Relaxed structures from a DFT study of these cases:
- a 2-atom Al cluster on bare MgO(100)
- a single Al adatom on bare MgO(100)
- a 3-atom Al cluster on bare MgO(100)
- a 4-atom Al cluster on bare MgO(100)
- a 5-atom Al cluster on bare MgO(100)
- a 6-atom Al cluster on bare MgO(100)

They can include metastable forms and reference structures, such as a clean host or a free molecule. Learned potentials proposed many of the starting structures, and made any amorphous part.

A slab (AlMg48O48, net moment 1 μB), relaxed in r2SCAN+rVV10 with the first 32 atoms held:
97
Lattice="11.8655 0 0 0 11.8655 0 0 0 22.7" pbc="T T F"
O 1.465 1.476 2
O 4.431 1.476 2
O 7.398 1.476 2
O 10.364 1.476 2
Mg 2.948 2.96 2.04
Mg 5.915 2.96 2.04
Mg 8.881 2.96 2.04
Mg 11.847 2.96 2.04
O 1.465 4.443 2
O 4.431 4.443 2
O 7.398 4.443 2
O 10.364 4.443 2
Mg 2.948 5.926 2.04
Mg 5.915 5.926 2.04
Mg 8.881 5.926 2.04
Mg 11.847 5.926 2.04
O 1.465 7.409 2
O 4.431 7.409 2
O 7.398 7.409 2
O 10.364 7.409 2
Mg 2.948 8.892 2.04
Mg 5.915 8.892 2.04
Mg 8.881 8.892 2.04
Mg 11.847 8.892 2.04
O 1.465 10.376 2
O 4.431 10.376 2
O 7.398 10.376 2
O 10.364 10.376 2
Mg 2.948 11.859 2.04
Mg 5.915 11.859 2.04
Mg 8.881 11.859 2.04
Mg 11.847 11.859 2.04
Mg 1.46 1.478 4.127
Mg 4.442 1.487 4.11
Mg 7.401 1.478 4.119
Mg 10.364 1.477 4.124
O 2.951 2.96 4.115
O 5.917 2.962 4.115
O 8.88 2.96 4.116
O 11.847 2.958 4.118
Mg 1.465 4.443 4.117
Mg 4.433 4.446 4.119
Mg 7.398 4.443 4.117
Mg 10.362 4.44 4.119
O 2.948 5.927 4.118
O 5.915 5.925 4.116
O 8.878 5.923 4.115
O 11.844 5.926 4.115
Mg 1.47 7.408 4.127
Mg 4.432 7.409 4.124
Mg 7.395 7.407 4.12
Mg 10.353 7.398 4.111
O 2.934 8.906 4.149
O 5.913 8.892 4.118
O 8.881 8.889 4.115
O 11.857 8.902 4.133
Mg 1.465 10.376 4.098
Mg 4.433 10.37 4.127
Mg 7.398 10.376 4.117
Mg 10.363 10.381 4.127
O 2.938 11.849 4.133
O 11.861 11.845 4.149
O 5.915 11.862 4.115
O 8.882 11.859 4.118
Mg 3.017 0.062 6.184
O 1.481 1.48 6.218
O 4.449 1.494 6.226
O 7.399 1.477 6.234
O 10.35 1.491 6.228
Mg 2.95 2.974 6.2
Mg 5.92 2.965 6.2
Mg 8.879 2.961 6.202
Mg 11.849 2.966 6.206
O 1.465 4.443 6.232
O 4.432 4.444 6.234
O 7.398 4.443 6.235
O 10.364 4.442 6.234
Mg 2.946 5.92 6.206
Mg 5.916 5.924 6.202
Mg 8.875 5.92 6.2
Mg 11.845 5.911 6.2
O 1.449 7.406 6.218
O 4.446 7.395 6.228
O 7.397 7.409 6.234
O 10.346 7.391 6.226
Mg 11.778 8.823 6.184
Mg 5.921 8.894 6.206
Mg 8.866 8.89 6.2
O 4.435 10.391 6.217
O 7.398 10.375 6.232
O 10.361 10.36 6.217
Mg 5.929 11.861 6.2
Mg 8.874 11.857 6.207
Mg 11.791 0.049 6.287
Mg 3.004 8.836 6.287
O 1.465 10.375 6.432
Al 1.465 10.376 8.308

A slab (AlMg48O48, net moment 1 μB), relaxed in PBEsol with the first 32 atoms held:
97
Lattice="11.8655 0 0 0 11.8655 0 0 0 22.7" pbc="T T F"
O 1.465 1.476 2
O 4.431 1.476 2
O 7.398 1.476 2
O 10.364 1.476 2
Mg 2.948 2.96 2.04
Mg 5.915 2.96 2.04
Mg 8.881 2.96 2.04
Mg 11.847 2.96 2.04
O 1.465 4.443 2
O 4.431 4.443 2
O 7.398 4.443 2
O 10.364 4.443 2
Mg 2.948 5.926 2.04
Mg 5.915 5.926 2.04
Mg 8.881 5.926 2.04
Mg 11.847 5.926 2.04
O 1.465 7.409 2
O 4.431 7.409 2
O 7.398 7.409 2
O 10.364 7.409 2
Mg 2.948 8.892 2.04
Mg 5.915 8.892 2.04
Mg 8.881 8.892 2.04
Mg 11.847 8.892 2.04
O 1.465 10.376 2
O 4.431 10.376 2
O 7.398 10.376 2
O 10.364 10.376 2
Mg 2.948 11.859 2.04
Mg 5.915 11.859 2.04
Mg 8.881 11.859 2.04
Mg 11.847 11.859 2.04
Mg 1.46 1.477 4.142
Mg 4.442 1.487 4.125
Mg 7.401 1.478 4.134
Mg 10.364 1.477 4.139
O 2.951 2.959 4.128
O 5.917 2.963 4.129
O 8.88 2.961 4.13
O 11.847 2.958 4.132
Mg 1.465 4.443 4.132
Mg 4.433 4.446 4.134
Mg 7.398 4.443 4.131
Mg 10.362 4.44 4.134
O 2.948 5.928 4.132
O 5.915 5.925 4.13
O 8.878 5.923 4.129
O 11.844 5.926 4.128
Mg 1.47 7.408 4.143
Mg 4.432 7.409 4.139
Mg 7.395 7.407 4.134
Mg 10.354 7.399 4.125
O 5.913 8.892 4.132
O 8.881 8.889 4.128
O 11.857 8.902 4.147
Mg 1.465 10.376 4.111
Mg 4.432 10.37 4.142
Mg 7.398 10.376 4.132
Mg 10.363 10.381 4.143
O 2.938 11.849 4.147
O 5.914 11.862 4.128
O 8.882 11.859 4.132
O 2.935 8.906 4.163
O 11.861 11.845 4.164
Mg 3.017 0.062 6.21
Mg 2.951 2.975 6.225
Mg 5.92 2.966 6.226
Mg 8.879 2.962 6.228
Mg 11.849 2.966 6.233
Mg 2.946 5.92 6.233
Mg 5.917 5.924 6.228
Mg 8.875 5.92 6.226
Mg 11.845 5.911 6.226
Mg 11.779 8.824 6.21
Mg 5.921 8.894 6.233
Mg 8.866 8.89 6.226
Mg 5.93 11.861 6.225
Mg 8.875 11.857 6.233
Mg 11.791 0.05 6.317
O 1.481 1.48 6.25
O 4.45 1.495 6.257
O 7.399 1.477 6.265
O 10.348 1.492 6.259
O 1.465 4.443 6.263
O 4.432 4.444 6.265
O 7.398 4.443 6.266
O 10.364 4.442 6.265
O 1.449 7.405 6.25
O 4.447 7.394 6.259
O 7.397 7.409 6.265
O 10.346 7.391 6.257
Mg 3.005 8.836 6.317
O 4.435 10.391 6.25
O 7.398 10.376 6.263
O 10.36 10.36 6.25
O 1.465 10.375 6.458
Al 1.465 10.376 8.346

A slab (AlMg48O48, net moment 1 μB), relaxed in rev-vdW-DF2 with the first 32 atoms held:
97
Lattice="11.8655 0 0 0 11.8655 0 0 0 22.7" pbc="T T F"
O 1.465 1.476 2
O 4.431 1.476 2
O 7.398 1.476 2
O 10.364 1.476 2
Mg 2.948 2.96 2.04
Mg 5.915 2.96 2.04
Mg 8.881 2.96 2.04
Mg 11.847 2.96 2.04
O 1.465 4.443 2
O 4.431 4.443 2
O 7.398 4.443 2
O 10.364 4.443 2
Mg 2.948 5.926 2.04
Mg 5.915 5.926 2.04
Mg 8.881 5.926 2.04
Mg 11.847 5.926 2.04
O 1.465 7.409 2
O 4.431 7.409 2
O 7.398 7.409 2
O 10.364 7.409 2
Mg 2.948 8.892 2.04
Mg 5.915 8.892 2.04
Mg 8.881 8.892 2.04
Mg 11.847 8.892 2.04
O 1.465 10.376 2
O 4.431 10.376 2
O 7.398 10.376 2
O 10.364 10.376 2
Mg 2.948 11.859 2.04
Mg 5.915 11.859 2.04
Mg 8.881 11.859 2.04
Mg 11.847 11.859 2.04
Mg 4.441 1.486 4.14
Mg 7.401 1.478 4.15
O 2.951 2.959 4.146
O 5.917 2.962 4.146
O 8.88 2.96 4.147
O 11.847 2.958 4.149
Mg 1.465 4.443 4.147
Mg 4.433 4.446 4.15
Mg 7.398 4.443 4.147
O 2.948 5.927 4.149
O 5.915 5.925 4.147
O 8.879 5.924 4.146
O 11.844 5.926 4.146
Mg 7.395 7.407 4.15
Mg 10.354 7.399 4.141
O 5.913 8.892 4.149
O 8.882 8.889 4.146
Mg 1.465 10.376 4.126
Mg 7.398 10.376 4.148
O 5.914 11.862 4.146
O 8.882 11.859 4.149
Mg 1.459 1.478 4.158
Mg 10.364 1.476 4.155
Mg 10.362 4.44 4.15
Mg 1.47 7.408 4.159
Mg 4.431 7.409 4.155
O 2.934 8.906 4.18
O 11.857 8.903 4.165
Mg 4.433 10.37 4.158
Mg 10.363 10.381 4.158
O 2.938 11.849 4.165
O 11.861 11.845 4.181
Mg 3.014 0.059 6.242
Mg 11.782 8.827 6.243
O 1.48 1.477 6.278
O 4.448 1.493 6.286
O 7.398 1.476 6.294
O 10.35 1.491 6.288
Mg 2.95 2.974 6.262
Mg 5.92 2.965 6.263
Mg 8.879 2.961 6.266
Mg 11.849 2.966 6.27
O 1.465 4.443 6.292
O 4.431 4.443 6.294
O 7.398 4.443 6.295
O 10.364 4.442 6.294
Mg 2.946 5.92 6.27
Mg 5.916 5.924 6.266
Mg 8.875 5.921 6.263
Mg 11.845 5.912 6.263
O 1.45 7.408 6.278
O 4.445 7.395 6.287
O 7.397 7.409 6.294
O 10.347 7.393 6.286
Mg 5.921 8.894 6.27
Mg 8.867 8.89 6.263
O 4.432 10.39 6.278
O 7.398 10.376 6.292
O 10.363 10.361 6.278
Mg 5.929 11.861 6.262
Mg 8.875 11.857 6.27
Mg 11.793 0.048 6.354
Mg 3.003 8.838 6.354
O 1.465 10.376 6.523
Al 1.465 10.376 8.432

A slab (Al2Mg48O48), relaxed in r2SCAN+rVV10 with the first 32 atoms held:
98
Lattice="11.8655 0 0 0 11.8655 0 0 0 22.7" pbc="T T F"
O 1.465 1.476 2
O 4.431 1.476 2
O 7.398 1.476 2
O 10.364 1.476 2
Mg 2.948 2.96 2.04
Mg 5.915 2.96 2.04
Mg 8.881 2.96 2.04
Mg 11.847 2.96 2.04
O 1.465 4.443 2
O 4.431 4.443 2
O 7.398 4.443 2
O 10.364 4.443 2
Mg 2.948 5.926 2.04
Mg 5.915 5.926 2.04
Mg 8.881 5.926 2.04
Mg 11.847 5.926 2.04
O 1.465 7.409 2
O 4.431 7.409 2
O 7.398 7.409 2
O 10.364 7.409 2
Mg 2.948 8.892 2.04
Mg 5.915 8.892 2.04
Mg 8.881 8.892 2.04
Mg 11.847 8.892 2.04
O 1.465 10.376 2
O 4.431 10.376 2
O 7.398 10.376 2
O 10.364 10.376 2
Mg 2.948 11.859 2.04
Mg 5.915 11.859 2.04
Mg 8.881 11.859 2.04
Mg 11.847 11.859 2.04
Mg 1.47 1.481 4.117
Mg 4.426 1.481 4.117
Mg 7.389 1.484 4.12
Mg 10.373 1.484 4.12
O 2.948 2.963 4.114
O 5.911 2.962 4.112
O 8.881 2.959 4.113
O 11.851 2.962 4.112
Mg 1.468 4.443 4.116
Mg 4.429 4.443 4.116
Mg 7.395 4.443 4.115
Mg 10.367 4.443 4.115
O 2.948 5.923 4.114
O 5.911 5.924 4.112
O 8.881 5.926 4.113
O 11.851 5.924 4.112
Mg 1.47 7.404 4.118
Mg 4.426 7.404 4.117
Mg 7.389 7.402 4.12
Mg 10.373 7.402 4.12
O 2.948 8.887 4.112
O 5.925 8.9 4.136
O 11.836 8.9 4.136
Mg 1.466 10.376 4.122
Mg 4.43 10.376 4.122
Mg 7.395 10.376 4.121
Mg 10.367 10.376 4.121
O 2.948 11.863 4.112
O 5.925 11.851 4.136
O 11.836 11.851 4.136
O 8.881 8.908 4.154
O 8.881 11.843 4.154
Mg 0.047 0.04 6.239
Mg 5.849 0.04 6.239
Mg 8.881 0.126 6.232
O 1.478 1.489 6.226
O 4.418 1.489 6.226
O 7.382 1.499 6.208
O 10.38 1.499 6.208
Mg 2.948 2.965 6.203
Mg 5.91 2.971 6.202
Mg 8.881 2.984 6.201
Mg 11.852 2.971 6.202
O 1.465 4.443 6.232
O 4.431 4.443 6.232
O 7.397 4.443 6.228
O 10.364 4.443 6.228
Mg 2.948 5.921 6.203
Mg 5.91 5.914 6.202
Mg 8.881 5.902 6.201
Mg 11.852 5.914 6.202
O 1.478 7.396 6.227
O 4.418 7.396 6.226
O 7.382 7.386 6.208
O 10.38 7.386 6.208
Mg 0.047 8.845 6.239
Mg 5.849 8.845 6.239
Mg 8.881 8.76 6.232
Mg 2.948 8.894 6.203
O 1.472 10.376 6.205
O 4.424 10.376 6.205
Mg 2.948 11.857 6.203
O 7.399 10.376 6.349
O 10.362 10.376 6.349
Al 7.514 10.376 8.275
Al 10.249 10.375 8.275

A slab (Al2Mg48O48), relaxed in r2SCAN+rVV10 with the first 32 atoms held:
98
Lattice="11.8655 0 0 0 11.8655 0 0 0 22.7" pbc="T T F"
O 1.465 1.476 2
O 4.431 1.476 2
O 7.398 1.476 2
O 10.364 1.476 2
Mg 2.948 2.96 2.04
Mg 5.915 2.96 2.04
Mg 8.881 2.96 2.04
Mg 11.847 2.96 2.04
O 1.465 4.443 2
O 4.431 4.443 2
O 7.398 4.443 2
O 10.364 4.443 2
Mg 2.948 5.926 2.04
Mg 5.915 5.926 2.04
Mg 8.881 5.926 2.04
Mg 11.847 5.926 2.04
O 1.465 7.409 2
O 4.431 7.409 2
O 7.398 7.409 2
O 10.364 7.409 2
Mg 2.948 8.892 2.04
Mg 5.915 8.892 2.04
Mg 8.881 8.892 2.04
Mg 11.847 8.892 2.04
O 1.465 10.376 2
O 4.431 10.376 2
O 7.398 10.376 2
O 10.364 10.376 2
Mg 2.948 11.859 2.04
Mg 5.915 11.859 2.04
Mg 8.881 11.859 2.04
Mg 11.847 11.859 2.04
Mg 1.473 1.468 4.119
Mg 4.436 1.471 4.118
Mg 7.393 1.471 4.118
Mg 10.356 1.468 4.119
O 2.938 2.967 4.137
O 5.915 2.956 4.114
O 8.891 2.967 4.137
Mg 1.468 4.443 4.12
Mg 4.432 4.443 4.125
Mg 7.397 4.443 4.125
Mg 10.361 4.443 4.121
O 2.938 5.918 4.137
O 5.915 5.929 4.114
O 8.891 5.918 4.137
Mg 1.473 7.418 4.119
Mg 4.436 7.414 4.118
Mg 7.393 7.414 4.118
Mg 10.356 7.418 4.119
O 2.953 8.894 4.112
O 5.915 8.895 4.114
O 8.877 8.894 4.112
O 11.847 8.893 4.111
Mg 1.468 10.376 4.114
Mg 4.434 10.376 4.116
Mg 7.395 10.376 4.116
Mg 10.361 10.376 4.114
O 2.953 11.857 4.112
O 5.915 11.856 4.114
O 8.877 11.857 4.112
O 11.847 11.858 4.112
O 11.847 2.976 4.154
O 11.847 5.91 4.154
O 1.479 1.452 6.204
O 4.444 1.463 6.227
O 7.385 1.463 6.227
O 10.35 1.452 6.205
Mg 11.847 2.825 6.231
Mg 3.009 2.909 6.24
Mg 8.82 2.909 6.24
Mg 5.915 2.96 6.206
O 4.436 4.443 6.214
O 7.393 4.443 6.214
Mg 5.915 5.925 6.206
Mg 3.009 5.977 6.24
Mg 8.82 5.977 6.24
Mg 11.847 6.06 6.231
O 1.479 7.434 6.205
O 4.444 7.423 6.227
O 7.385 7.423 6.227
O 10.35 7.434 6.205
Mg 2.952 8.905 6.202
Mg 5.915 8.898 6.204
Mg 8.877 8.905 6.202
Mg 11.847 8.917 6.2
O 1.465 10.376 6.228
O 4.431 10.376 6.232
O 7.398 10.376 6.232
O 10.364 10.376 6.228
Mg 2.952 11.847 6.202
Mg 8.877 11.847 6.202
Mg 11.847 11.834 6.2
Mg 5.915 11.853 6.203
O 1.465 4.443 6.348
O 10.364 4.443 6.348
Al 1.35 4.442 8.273
Al 10.478 4.442 8.273

A slab (Al2Mg48O48, net moment 2 μB), relaxed in PBEsol with the first 32 atoms held:
98
Lattice="11.8655 0 0 0 11.8655 0 0 0 22.7" pbc="T T F"
O 1.465 1.476 2
O 4.431 1.476 2
O 7.398 1.476 2
O 10.364 1.476 2
Mg 2.948 2.96 2.04
Mg 5.915 2.96 2.04
Mg 8.881 2.96 2.04
Mg 11.847 2.96 2.04
O 1.465 4.443 2
O 4.431 4.443 2
O 7.398 4.443 2
O 10.364 4.443 2
Mg 2.948 5.926 2.04
Mg 5.915 5.926 2.04
Mg 8.881 5.926 2.04
Mg 11.847 5.926 2.04
O 1.465 7.409 2
O 4.431 7.409 2
O 7.398 7.409 2
O 10.364 7.409 2
Mg 2.948 8.892 2.04
Mg 5.915 8.892 2.04
Mg 8.881 8.892 2.04
Mg 11.847 8.892 2.04
O 1.465 10.376 2
O 4.431 10.376 2
O 7.398 10.376 2
O 10.364 10.376 2
Mg 2.948 11.859 2.04
Mg 5.915 11.859 2.04
Mg 8.881 11.859 2.04
Mg 11.847 11.859 2.04
Mg 1.473 1.469 4.134
Mg 4.436 1.472 4.132
Mg 7.394 1.472 4.132
Mg 10.356 1.469 4.134
O 5.915 2.955 4.125
Mg 1.468 4.443 4.132
Mg 4.432 4.443 4.138
Mg 7.397 4.443 4.138
Mg 10.361 4.443 4.132
O 5.915 5.93 4.125
Mg 1.473 7.416 4.135
Mg 4.436 7.413 4.132
Mg 7.394 7.413 4.132
Mg 10.356 7.416 4.135
O 2.952 8.894 4.126
O 5.915 8.895 4.127
O 8.877 8.894 4.126
O 11.847 8.892 4.127
Mg 1.468 10.376 4.13
Mg 4.434 10.376 4.13
Mg 7.395 10.376 4.13
Mg 10.361 10.376 4.13
O 2.952 11.857 4.126
O 5.915 11.856 4.127
O 8.877 11.857 4.126
O 11.847 11.859 4.127
O 2.938 2.967 4.15
O 8.892 2.967 4.15
O 11.847 2.975 4.166
O 2.938 5.919 4.15
O 8.891 5.919 4.15
O 11.847 5.911 4.166
O 1.481 1.454 6.24
O 10.348 1.454 6.24
Mg 5.915 2.961 6.228
O 4.439 4.443 6.237
O 7.391 4.443 6.238
Mg 5.915 5.925 6.228
O 1.481 7.432 6.24
O 10.348 7.432 6.24
Mg 2.954 8.904 6.227
Mg 5.915 8.898 6.228
Mg 8.876 8.904 6.227
Mg 11.847 8.916 6.228
Mg 2.954 11.847 6.227
Mg 8.876 11.847 6.227
Mg 11.847 11.836 6.228
Mg 5.915 11.853 6.227
O 4.445 1.463 6.257
O 7.384 1.463 6.257
Mg 11.847 2.833 6.256
Mg 3.01 2.914 6.268
Mg 8.819 2.914 6.268
Mg 3.01 5.972 6.268
Mg 8.819 5.972 6.268
Mg 11.847 6.052 6.256
O 4.445 7.423 6.257
O 7.384 7.423 6.257
O 1.466 10.376 6.26
O 4.432 10.376 6.262
O 7.397 10.376 6.262
O 10.363 10.376 6.26
O 1.46 4.443 6.371
O 10.369 4.443 6.371
Al 1.353 4.443 8.315
Al 10.476 4.443 8.316

A slab (Al2Mg48O48, net moment 2 μB), relaxed in rev-vdW-DF2 with the first 32 atoms held:
98
Lattice="11.8655 0 0 0 11.8655 0 0 0 22.7" pbc="T T F"
O 1.465 1.476 2
O 4.431 1.476 2
O 7.398 1.476 2
O 10.364 1.476 2
Mg 2.948 2.96 2.04
Mg 5.915 2.96 2.04
Mg 8.881 2.96 2.04
Mg 11.847 2.96 2.04
O 1.465 4.443 2
O 4.431 4.443 2
O 7.398 4.443 2
O 10.364 4.443 2
Mg 2.948 5.926 2.04
Mg 5.915 5.926 2.04
Mg 8.881 5.926 2.04
Mg 11.847 5.926 2.04
O 1.465 7.409 2
O 4.431 7.409 2
O 7.398 7.409 2
O 10.364 7.409 2
Mg 2.948 8.892 2.04
Mg 5.915 8.892 2.04
Mg 8.881 8.892 2.04
Mg 11.847 8.892 2.04
O 1.465 10.376 2
O 4.431 10.376 2
O 7.398 10.376 2
O 10.364 10.376 2
Mg 2.948 11.859 2.04
Mg 5.915 11.859 2.04
Mg 8.881 11.859 2.04
Mg 11.847 11.859 2.04
Mg 4.435 1.472 4.148
Mg 7.394 1.472 4.148
O 5.915 2.955 4.141
Mg 1.468 4.443 4.146
Mg 10.361 4.443 4.146
O 5.915 5.93 4.141
Mg 4.435 7.413 4.148
Mg 7.394 7.413 4.148
O 2.952 8.894 4.143
O 5.915 8.895 4.144
O 8.877 8.894 4.143
O 11.847 8.892 4.144
Mg 1.467 10.376 4.146
Mg 4.434 10.376 4.146
Mg 7.395 10.376 4.146
Mg 10.362 10.376 4.146
O 2.952 11.857 4.143
O 5.915 11.856 4.144
O 8.877 11.857 4.143
O 11.847 11.859 4.144
Mg 1.472 1.47 4.152
Mg 10.357 1.47 4.152
O 2.937 2.968 4.166
O 8.892 2.968 4.166
O 11.847 2.977 4.185
Mg 4.433 4.443 4.154
Mg 7.396 4.443 4.154
O 2.937 5.918 4.166
O 8.892 5.918 4.166
O 11.847 5.909 4.185
Mg 1.472 7.416 4.152
Mg 10.357 7.416 4.152
O 1.48 1.458 6.268
O 4.444 1.464 6.285
O 7.385 1.464 6.286
O 10.349 1.458 6.268
Mg 11.847 2.844 6.291
Mg 3.007 2.917 6.299
Mg 8.822 2.917 6.299
Mg 5.915 2.961 6.265
O 4.437 4.443 6.265
O 7.392 4.443 6.265
Mg 5.915 5.925 6.265
Mg 3.007 5.969 6.299
Mg 8.822 5.969 6.299
Mg 11.847 6.042 6.291
O 1.48 7.428 6.268
O 4.444 7.422 6.286
O 7.385 7.422 6.286
O 10.349 7.428 6.268
Mg 2.953 8.903 6.264
Mg 5.915 8.897 6.265
Mg 8.876 8.903 6.264
Mg 11.847 8.913 6.265
O 1.466 10.376 6.289
O 4.432 10.376 6.291
O 7.397 10.376 6.291
O 10.363 10.376 6.289
Mg 2.953 11.848 6.264
Mg 8.876 11.848 6.264
Mg 11.847 11.838 6.265
Mg 5.915 11.854 6.265
O 1.462 4.443 6.421
O 10.367 4.443 6.421
Al 1.363 4.443 8.397
Al 10.466 4.443 8.397

A slab (Al3Mg48O48, net moment 1 μB), relaxed in r2SCAN+rVV10 with the first 32 atoms held:
99
Lattice="11.8655 0 0 0 11.8655 0 0 0 22.7" pbc="T T F"
O 1.465 1.476 2
O 4.431 1.476 2
O 7.398 1.476 2
O 10.364 1.476 2
Mg 2.948 2.96 2.04
Mg 5.915 2.96 2.04
Mg 8.881 2.96 2.04
Mg 11.847 2.96 2.04
O 1.465 4.443 2
O 4.431 4.443 2
O 7.398 4.443 2
O 10.364 4.443 2
Mg 2.948 5.926 2.04
Mg 5.915 5.926 2.04
Mg 8.881 5.926 2.04
Mg 11.847 5.926 2.04
O 1.465 7.409 2
O 4.431 7.409 2
O 7.398 7.409 2
O 10.364 7.409 2
Mg 2.948 8.892 2.04
Mg 5.915 8.892 2.04
Mg 8.881 8.892 2.04
Mg 11.847 8.892 2.04
O 1.465 10.376 2
O 4.431 10.376 2
O 7.398 10.376 2
O 10.364 10.376 2
Mg 2.948 11.859 2.04
Mg 5.915 11.859 2.04
Mg 8.881 11.859 2.04
Mg 11.847 11.859 2.04
O 8.889 0.004 4.131
O 11.839 0.005 4.136
Mg 1.469 1.469 4.123
Mg 4.424 1.47 4.113
Mg 7.382 1.46 4.115
Mg 10.372 1.468 4.113
O 2.948 2.957 4.109
O 5.925 2.967 4.131
O 11.831 2.958 4.149
Mg 4.433 4.446 4.122
Mg 10.37 4.449 4.127
Mg 1.475 4.451 4.116
Mg 7.39 4.451 4.114
O 2.953 5.933 4.109
O 5.926 5.918 4.136
O 8.88 5.91 4.149
O 11.843 5.921 4.128
Mg 1.472 7.416 4.117
Mg 4.43 7.412 4.119
Mg 7.39 7.414 4.123
Mg 10.372 7.419 4.117
O 2.949 8.894 4.113
O 5.91 8.89 4.111
O 8.878 8.892 4.109
O 11.854 8.897 4.109
Mg 1.467 10.375 4.119
Mg 4.427 10.371 4.115
Mg 7.391 10.368 4.114
Mg 10.367 10.377 4.122
O 2.946 11.854 4.111
O 5.907 11.852 4.106
O 8.886 2.965 4.153
O 7.366 1.445 6.18
O 1.48 1.468 6.21
O 4.415 1.461 6.22
Mg 5.84 2.91 6.235
Mg 8.805 2.884 6.195
Mg 0.11 2.973 6.241
Mg 2.961 2.961 6.203
O 4.429 4.44 6.205
O 1.492 4.461 6.199
Mg 2.955 5.929 6.203
Mg 0.037 5.981 6.233
Mg 8.895 6.054 6.242
O 1.478 7.423 6.224
O 4.423 7.418 6.229
O 7.389 7.425 6.21
O 10.382 7.436 6.199
Mg 2.95 8.895 6.206
Mg 5.909 8.895 6.205
Mg 8.883 8.905 6.204
Mg 11.851 8.9 6.203
O 1.473 10.367 6.229
O 4.429 10.373 6.228
O 7.382 10.359 6.221
O 10.361 10.373 6.205
Mg 5.898 11.842 6.199
Mg 8.831 11.785 6.235
Mg 2.951 11.853 6.205
O 10.364 1.479 6.34
O 7.4 4.443 6.34
O 10.379 4.458 6.285
Mg 5.865 5.963 6.257
Mg 0.019 11.809 6.257
Al 10.209 4.287 8.216
Al 10.256 1.642 8.299
Al 7.562 4.335 8.3

A slab (Al3Mg48O48, net moment 1 μB), relaxed in r2SCAN+rVV10 with the first 32 atoms held:
99
Lattice="11.8655 0 0 0 11.8655 0 0 0 22.7" pbc="T T F"
O 1.465 1.476 2
O 4.431 1.476 2
O 7.398 1.476 2
O 10.364 1.476 2
Mg 2.948 2.96 2.04
Mg 5.915 2.96 2.04
Mg 8.881 2.96 2.04
Mg 11.847 2.96 2.04
O 1.465 4.443 2
O 4.431 4.443 2
O 7.398 4.443 2
O 10.364 4.443 2
Mg 2.948 5.926 2.04
Mg 5.915 5.926 2.04
Mg 8.881 5.926 2.04
Mg 11.847 5.926 2.04
O 1.465 7.409 2
O 4.431 7.409 2
O 7.398 7.409 2
O 10.364 7.409 2
Mg 2.948 8.892 2.04
Mg 5.915 8.892 2.04
Mg 8.881 8.892 2.04
Mg 11.847 8.892 2.04
O 1.465 10.376 2
O 4.431 10.376 2
O 7.398 10.376 2
O 10.364 10.376 2
Mg 2.948 11.859 2.04
Mg 5.915 11.859 2.04
Mg 8.881 11.859 2.04
Mg 11.847 11.859 2.04
Mg 1.47 1.483 4.116
Mg 4.426 1.483 4.116
Mg 7.391 1.485 4.122
Mg 10.371 1.485 4.122
O 2.948 2.963 4.113
O 5.909 2.962 4.111
O 8.881 2.96 4.112
O 11.853 2.962 4.111
Mg 1.467 4.443 4.116
Mg 4.429 4.443 4.116
Mg 7.395 4.443 4.115
Mg 10.367 4.443 4.115
O 2.948 5.923 4.113
O 5.91 5.924 4.111
O 8.881 5.926 4.112
O 11.852 5.924 4.111
Mg 1.471 7.402 4.116
Mg 4.426 7.402 4.116
Mg 7.391 7.4 4.121
Mg 10.371 7.4 4.121
O 2.948 8.888 4.112
O 5.925 8.9 4.135
O 11.837 8.9 4.135
Mg 1.467 10.376 4.122
Mg 4.429 10.376 4.122
Mg 7.398 10.376 4.122
Mg 10.364 10.376 4.122
O 5.925 11.85 4.136
O 11.837 11.85 4.136
O 2.948 11.863 4.113
O 8.881 8.91 4.164
O 8.881 11.84 4.166
Mg 0.048 0.048 6.228
Mg 5.848 0.048 6.228
O 1.48 1.49 6.225
O 4.417 1.49 6.225
O 7.377 1.506 6.201
O 10.385 1.506 6.201
Mg 2.948 2.966 6.204
Mg 5.91 2.973 6.203
Mg 8.881 2.988 6.204
Mg 11.852 2.973 6.203
O 1.466 4.443 6.231
O 4.431 4.443 6.231
O 7.397 4.443 6.226
O 10.365 4.443 6.226
Mg 2.948 5.92 6.204
Mg 5.91 5.912 6.203
Mg 8.881 5.898 6.205
Mg 11.851 5.912 6.203
O 1.48 7.396 6.225
O 4.417 7.396 6.225
O 7.378 7.382 6.203
O 10.384 7.382 6.203
Mg 0.049 8.838 6.226
Mg 5.848 8.838 6.226
Mg 2.948 8.893 6.204
O 1.472 10.375 6.212
O 4.425 10.375 6.212
Mg 2.948 11.858 6.204
Mg 8.881 0.151 6.27
Mg 8.881 8.739 6.259
O 7.374 10.37 6.366
O 10.388 10.37 6.366
Al 7.554 10.381 8.251
Al 10.208 10.381 8.251
Al 8.881 10.5 10.392
